Relaxed surfaces of CaVO3 (Pnma)

Miller indices refer to the conventional cell with roughly a = 5.4 Å, b = 7.6 Å, c = 5.3 Å. A slab's termination, or an adsorbate's site, needn't be the most stable one. Unless it was free, the lattice is the bulk crystal's, which may come from another functional.

A (120) slab with CO added as an adsorbate (CCa24O73V24), relaxed in r2SCAN+U with the first 38 atoms held:
122
Lattice="10.5919 0 0 0 13.0866 0 0 0 24.1119" pbc="T T F"
O 10.451 1.014 5.725
O 5.183 0.869 5.805
O 5.565 7.641 5.872
O 0.497 7.508 5.986
Ca 10.267 12.086 6.812
V 5.21 2.026 7.006
V 10.542 2.082 6.995
O 3.166 5.278 7.005
Ca 5.425 5.558 7.038
Ca 5.647 12.052 6.989
O 8.245 5.412 7.056
Ca 0.005 5.551 7.079
V 5.168 8.63 7.141
V 10.555 8.609 7.132
O 3.718 9.547 7.121
O 9.254 9.828 7.067
O 2.077 11.874 7.139
O 7.885 12.209 7.129
O 1.065 3.468 7.345
O 6.319 3.443 7.419
O 3.665 2.6 7.747
O 8.985 2.723 7.702
O 6.436 9.677 7.698
V 2.65 4.233 8.226
O 1.231 9.425 8.177
V 7.936 4.225 8.251
V 2.577 10.788 8.324
V 8.046 10.781 8.345
O 0.258 0.908 8.404
O 5.688 0.929 8.428
O 4.957 7.446 8.406
O 10.097 7.376 8.436
Ca 2.572 0.731 8.632
Ca 7.948 0.854 8.647
Ca 7.87 7.462 8.684
Ca 2.61 7.576 8.729
O 4.199 11.849 8.863
O 9.567 11.748 9.105
O 1.491 5.581 9.079
O 6.783 5.516 9.177
O 9.503 4.943 9.366
O 4.201 4.999 9.392
O 6.807 11.707 9.585
O 1.573 11.732 9.701
O 8.307 9.436 9.839
Ca 5.274 2.936 9.879
O 2.297 3.111 9.927
Ca 10.551 2.929 9.976
O 7.597 3.066 10.009
O 3.133 9.53 10
V 10.582 6.305 10.067
V 0.006 12.808 10.1
V 5.296 12.793 10.073
V 5.331 6.222 10.154
Ca 0.073 9.823 10.25
Ca 5.38 9.829 10.22
O 3.79 0.86 10.6
O 9.078 0.869 10.638
O 1.045 7.734 10.666
O 6.317 7.737 10.657
O 6.431 0.843 11.025
O 1.139 0.942 10.957
O 3.704 7.107 10.981
O 8.955 7.087 10.953
Ca 8.07 4.974 11.369
Ca 2.659 5.054 11.359
V 2.649 2.069 11.488
V 7.939 8.604 11.462
V 7.944 2.02 11.58
V 2.687 8.56 11.571
O 4.914 11.702 11.569
O 5.812 5.334 11.704
O 0.342 5.367 11.714
O 10.301 11.816 11.738
Ca 2.647 11.865 11.676
Ca 7.906 11.922 11.677
O 4.246 3.12 11.9
O 9.457 3.102 12.033
O 6.83 9.858 12.179
O 9.43 9.356 12.338
O 1.56 9.883 12.291
O 1.66 3.106 12.548
O 4.145 9.247 12.628
O 6.848 2.969 12.747
Ca 10.508 7.381 12.873
Ca 0.06 0.87 13.006
Ca 5.182 1.043 12.958
Ca 5.257 7.263 12.965
O 2.865 0.801 13.187
O 8.377 0.816 13.201
O 7.641 7.446 13.249
O 2.133 7.456 13.177
V 0.101 4.066 13.262
V 5.206 4.06 13.29
V 10.562 10.622 13.349
V 5.341 10.595 13.405
O 3.837 5.389 13.451
O 6.319 12.27 13.72
O 9.039 5.129 13.877
O 1.046 12.039 14.08
O 8.943 11.37 14.22
O 3.75 11.379 14.261
O 10.555 2.631 14.491
O 4.737 2.96 14.482
O 6.309 5.365 14.478
V 2.585 6.246 14.485
V 7.809 6.197 14.467
O 0.176 9.344 14.52
Ca 2.559 9.317 14.53
O 1.27 5.042 14.556
O 5.944 9.643 14.644
V 2.621 12.75 14.639
V 7.839 12.785 14.58
Ca 8.319 2.751 14.655
Ca 8.205 9.239 14.681
Ca 2.326 2.774 14.809
O 3.135 7.365 15.614
O 7.764 0.824 15.809
O 8.227 7.115 15.781
O 2.581 0.76 15.889
C 7.029 3.717 16.893
O 6.359 3.963 17.759

A (120) slab with CO added as an adsorbate (CCa24O73V24), relaxed in r2SCAN+U with the first 38 atoms held:
122
Lattice="10.5919 0 0 0 13.0866 0 0 0 24.1119" pbc="T T F"
O 10.451 1.014 5.725
O 5.183 0.869 5.805
O 5.565 7.641 5.872
O 0.497 7.508 5.986
Ca 10.267 12.086 6.812
V 5.21 2.026 7.006
V 10.542 2.082 6.995
O 3.166 5.278 7.005
Ca 5.425 5.558 7.038
Ca 5.647 12.052 6.989
O 8.245 5.412 7.056
Ca 0.005 5.551 7.079
V 5.168 8.63 7.141
V 10.555 8.609 7.132
O 3.718 9.547 7.121
O 9.254 9.828 7.067
O 2.077 11.874 7.139
O 7.885 12.209 7.129
O 1.065 3.468 7.345
O 6.319 3.443 7.419
O 3.665 2.6 7.747
O 8.985 2.723 7.702
O 6.436 9.677 7.698
V 2.65 4.233 8.226
O 1.231 9.425 8.177
V 7.936 4.225 8.251
V 2.577 10.788 8.324
V 8.046 10.781 8.345
O 0.258 0.908 8.404
O 5.688 0.929 8.428
O 4.957 7.446 8.406
O 10.097 7.376 8.436
Ca 2.572 0.731 8.632
Ca 7.948 0.854 8.647
Ca 7.87 7.462 8.684
Ca 2.61 7.576 8.729
O 4.199 11.849 8.863
O 9.567 11.748 9.105
O 1.49 5.582 9.078
O 6.783 5.517 9.177
O 9.502 4.944 9.367
O 4.201 5 9.391
O 6.807 11.705 9.586
O 1.574 11.733 9.7
O 8.306 9.434 9.839
Ca 5.272 2.937 9.878
O 2.298 3.111 9.927
Ca 10.552 2.933 9.979
O 7.595 3.066 10.006
O 3.131 9.531 10.001
V 10.585 6.304 10.068
V 0.007 12.808 10.098
V 5.297 12.791 10.073
V 5.332 6.222 10.155
Ca 0.071 9.823 10.249
Ca 5.379 9.828 10.222
O 3.79 0.859 10.601
O 9.08 0.871 10.636
O 1.044 7.734 10.666
O 6.317 7.737 10.659
O 6.433 0.841 11.022
O 1.139 0.944 10.955
O 3.704 7.107 10.981
O 8.955 7.085 10.959
Ca 8.067 4.975 11.368
Ca 2.669 5.053 11.368
V 2.648 2.069 11.486
V 7.939 8.606 11.467
V 7.944 2.016 11.573
V 2.685 8.559 11.572
O 4.915 11.704 11.572
O 5.812 5.335 11.704
O 0.35 5.363 11.711
O 10.306 11.818 11.736
Ca 2.645 11.862 11.675
Ca 7.912 11.916 11.681
O 4.241 3.124 11.895
O 9.451 3.105 12.036
O 6.829 9.86 12.177
O 9.434 9.36 12.329
O 1.56 9.88 12.292
O 1.659 3.099 12.549
O 4.144 9.249 12.625
O 6.842 2.963 12.744
Ca 10.505 7.38 12.875
Ca 0.063 0.868 13.006
Ca 5.176 1.036 12.952
Ca 5.261 7.269 12.964
O 2.859 0.796 13.186
O 8.378 0.817 13.195
O 2.134 7.452 13.179
V 0.107 4.068 13.259
V 5.211 4.051 13.294
O 7.635 7.451 13.268
V 10.557 10.62 13.349
V 5.338 10.594 13.405
O 3.858 5.399 13.464
O 6.315 12.271 13.733
O 9.062 5.144 13.872
O 1.043 12.035 14.082
O 8.941 11.38 14.202
O 3.749 11.377 14.263
O 10.543 2.633 14.49
O 4.721 2.947 14.47
O 6.353 5.308 14.495
V 2.593 6.246 14.491
V 7.822 6.195 14.476
O 0.173 9.345 14.523
Ca 2.555 9.317 14.527
Ca 8.311 2.757 14.618
O 1.284 5.033 14.555
O 5.931 9.633 14.64
V 2.617 12.746 14.639
V 7.837 12.792 14.58
Ca 8.205 9.249 14.728
Ca 2.321 2.77 14.815
O 3.133 7.371 15.62
O 7.775 0.854 15.79
O 8.241 7.093 15.802
O 2.571 0.755 15.891
C 7.966 9.634 17.439
O 7.818 9.575 18.55

A (120) slab with CO added as an adsorbate (CCa24O73V24), relaxed in r2SCAN+U with the first 38 atoms held:
122
Lattice="10.5919 0 0 0 13.0866 0 0 0 24.1119" pbc="T T F"
O 10.451 1.014 5.725
O 5.183 0.869 5.805
O 5.565 7.641 5.872
O 0.497 7.508 5.986
Ca 10.267 12.086 6.812
V 5.21 2.026 7.006
V 10.542 2.082 6.995
O 3.166 5.278 7.005
Ca 5.425 5.558 7.038
Ca 5.647 12.052 6.989
O 8.245 5.412 7.056
Ca 0.005 5.551 7.079
V 5.168 8.63 7.141
V 10.555 8.609 7.132
O 3.718 9.547 7.121
O 9.254 9.828 7.067
O 2.077 11.874 7.139
O 7.885 12.209 7.129
O 1.065 3.468 7.345
O 6.319 3.443 7.419
O 3.665 2.6 7.747
O 8.985 2.723 7.702
O 6.436 9.677 7.698
V 2.65 4.233 8.226
O 1.231 9.425 8.177
V 7.936 4.225 8.251
V 2.577 10.788 8.324
V 8.046 10.781 8.345
O 0.258 0.908 8.404
O 5.688 0.929 8.428
O 4.957 7.446 8.406
O 10.097 7.376 8.436
Ca 2.572 0.731 8.632
Ca 7.948 0.854 8.647
Ca 7.87 7.462 8.684
Ca 2.61 7.576 8.729
O 4.199 11.849 8.863
O 9.567 11.748 9.105
O 1.49 5.582 9.079
O 6.783 5.517 9.176
O 9.503 4.943 9.366
O 4.201 5 9.392
O 6.807 11.707 9.585
O 1.573 11.732 9.7
O 8.308 9.436 9.838
Ca 5.274 2.937 9.879
O 2.297 3.111 9.927
Ca 10.55 2.929 9.976
O 7.596 3.066 10.009
O 3.132 9.53 10
V 10.582 6.305 10.067
V 0.005 12.808 10.099
V 5.296 12.793 10.073
V 5.33 6.223 10.153
Ca 0.073 9.823 10.25
Ca 5.38 9.828 10.22
O 3.789 0.86 10.601
O 9.078 0.868 10.638
O 1.045 7.734 10.666
O 6.318 7.736 10.657
O 6.43 0.843 11.025
O 1.139 0.942 10.957
O 3.704 7.107 10.981
O 8.954 7.087 10.951
Ca 8.069 4.973 11.369
Ca 2.658 5.055 11.36
V 2.647 2.069 11.487
V 7.94 8.605 11.462
V 7.943 2.02 11.581
V 2.687 8.56 11.572
O 4.914 11.701 11.568
O 5.811 5.333 11.702
O 0.34 5.366 11.714
O 10.301 11.815 11.738
Ca 2.646 11.866 11.675
Ca 7.906 11.923 11.677
O 4.245 3.118 11.9
O 9.457 3.101 12.033
O 6.831 9.858 12.177
O 9.431 9.355 12.336
O 1.561 9.883 12.291
O 1.659 3.105 12.547
O 4.145 9.247 12.629
O 6.847 2.969 12.749
Ca 10.508 7.378 12.874
Ca 0.059 0.871 13.005
Ca 5.181 1.045 12.959
Ca 5.257 7.262 12.967
O 2.864 0.802 13.187
O 8.377 0.816 13.201
O 7.644 7.448 13.249
O 2.133 7.456 13.177
V 0.099 4.065 13.261
V 5.206 4.062 13.287
V 10.562 10.621 13.348
O 3.836 5.388 13.449
V 5.341 10.595 13.404
O 6.317 12.27 13.719
O 9.036 5.126 13.877
O 1.045 12.04 14.079
O 8.942 11.369 14.217
O 3.75 11.379 14.261
O 10.554 2.63 14.492
O 4.738 2.964 14.484
O 6.306 5.373 14.477
V 2.585 6.245 14.485
V 7.81 6.199 14.468
O 0.176 9.344 14.52
Ca 2.559 9.316 14.53
O 1.267 5.045 14.554
O 5.945 9.644 14.642
V 2.62 12.749 14.638
V 7.838 12.784 14.579
Ca 8.317 2.75 14.657
Ca 8.207 9.239 14.683
Ca 2.323 2.773 14.808
O 3.139 7.363 15.613
O 7.766 0.82 15.809
O 8.227 7.115 15.783
O 2.581 0.759 15.888
C 6.894 3.664 16.832
O 6.171 3.869 17.665
